Relaxed structures: Pnma Ca2Sn(100) on Fm-3m BaTe(100)

1 cell of Ca2Sn(100) on 2 of BaTe(100), with [010] along [011]; the film is strained by +4.2% and −1.5% in the plane and −1.5% along its normal. The learned potential PET-MAD placed the film on the substrate, for up to three pairs of terminations. DFT then relaxed up to 6 Å on each side of the interface, with the rest of the substrate held and the rest of the film rigid, and the same atoms of each slab alone.

The interface (12 Ba, 24 Ca, 12 Sn and 12 Te atoms), relaxed in r2SCAN+rVV10:
60
Lattice="4.9642 0 0 0 9.9285 0 0 0 56" pbc="T T F"
Te 0.005 0.005 6.773
Te 0.005 4.969 6.773
Ba 2.488 2.485 6.852
Ba 2.488 7.449 6.852
Ba 0.006 0.006 10.253
Te 2.486 2.489 10.274
Ba 0.006 4.97 10.253
Te 2.486 7.453 10.274
Te 0 0 13.775
Ba 2.482 2.482 13.775
Te 0 4.964 13.775
Ba 2.482 7.446 13.775
Ba 0 0 17.286
Te 2.482 2.482 17.286
Ba 0 4.964 17.286
Te 2.482 7.446 17.286
Ba 2.461 2.518 20.739
Te 4.942 9.91 20.745
Ba 2.46 7.387 20.803
Te 4.942 4.958 20.889
Te 2.442 2.469 24.122
Ba 4.923 9.896 24.176
Te 2.441 7.452 24.294
Ba 4.923 4.961 24.865
Ca 2.43 1.855 27.036
Ca 2.431 7.956 27.343
Sn 4.912 0.021 28.131
Sn 2.427 4.91 28.263
Ca 4.909 3.203 29.145
Ca 4.909 6.928 29.953
Ca 2.426 0.565 30.48
Ca 2.426 4.451 31.516
Sn 2.426 7.571 32.222
Sn 4.909 2.608 32.272
Ca 4.907 9.394 32.944
Ca 4.91 5.612 34.003
Ca 2.428 1.886 34.386
Ca 2.428 8.03 35.448
Sn 2.429 4.887 36.121
Sn 4.909 9.848 36.16
Ca 4.912 3.062 36.833
Ca 4.909 6.847 37.898
Ca 2.427 0.644 38.28
Ca 2.426 4.426 39.339
Sn 2.426 7.571 40.011
Sn 4.909 2.608 40.06
Ca 4.907 9.394 40.733
Ca 4.91 5.612 41.791
Ca 2.428 1.886 42.175
Ca 2.428 8.03 43.237
Sn 2.429 4.887 43.91
Sn 4.909 9.848 43.948
Ca 4.912 3.051 44.595
Ca 4.912 6.825 45.686
Ca 2.431 0.626 46.15
Ca 2.429 4.236 47.035
Sn 4.912 2.523 47.777
Sn 2.425 7.399 48.054
Ca 4.904 9.424 48.668
Ca 4.905 5.567 49.242

The strained slab of Pnma Ca2Sn(100) alone (24 Ca and 12 Sn atoms), relaxed in r2SCAN+rVV10:
36
Lattice="4.9642 0 0 0 9.9285 0 0 0 35.84" pbc="T T F"
Ca 2.415 1.924 6.768
Ca 2.415 7.994 7.324
Sn 4.901 0.091 7.945
Sn 2.416 4.963 8.232
Ca 4.9 3.248 8.97
Ca 4.905 6.86 9.857
Ca 2.421 0.657 10.322
Ca 2.417 4.429 11.412
Sn 4.901 2.601 12.102
Sn 2.417 7.563 12.053
Ca 4.898 9.386 12.775
Ca 4.902 5.604 13.834
Ca 2.42 1.878 14.217
Ca 2.42 8.022 15.279
Sn 2.421 4.88 15.952
Sn 4.901 9.84 15.991
Ca 4.904 3.055 16.664
Ca 4.9 6.839 17.729
Ca 2.418 0.636 18.11
Ca 2.417 4.418 19.169
Sn 2.417 7.563 19.842
Sn 4.901 2.601 19.891
Ca 4.898 9.386 20.563
Ca 4.902 5.604 21.622
Ca 2.42 1.878 22.005
Ca 2.42 8.022 23.068
Sn 2.421 4.88 23.741
Sn 4.901 9.84 23.779
Ca 4.904 3.043 24.426
Ca 4.903 6.817 25.517
Ca 2.422 0.618 25.981
Ca 2.421 4.228 26.866
Sn 4.904 2.515 27.607
Sn 2.416 7.391 27.884
Ca 4.895 9.416 28.499
Ca 4.896 5.559 29.073
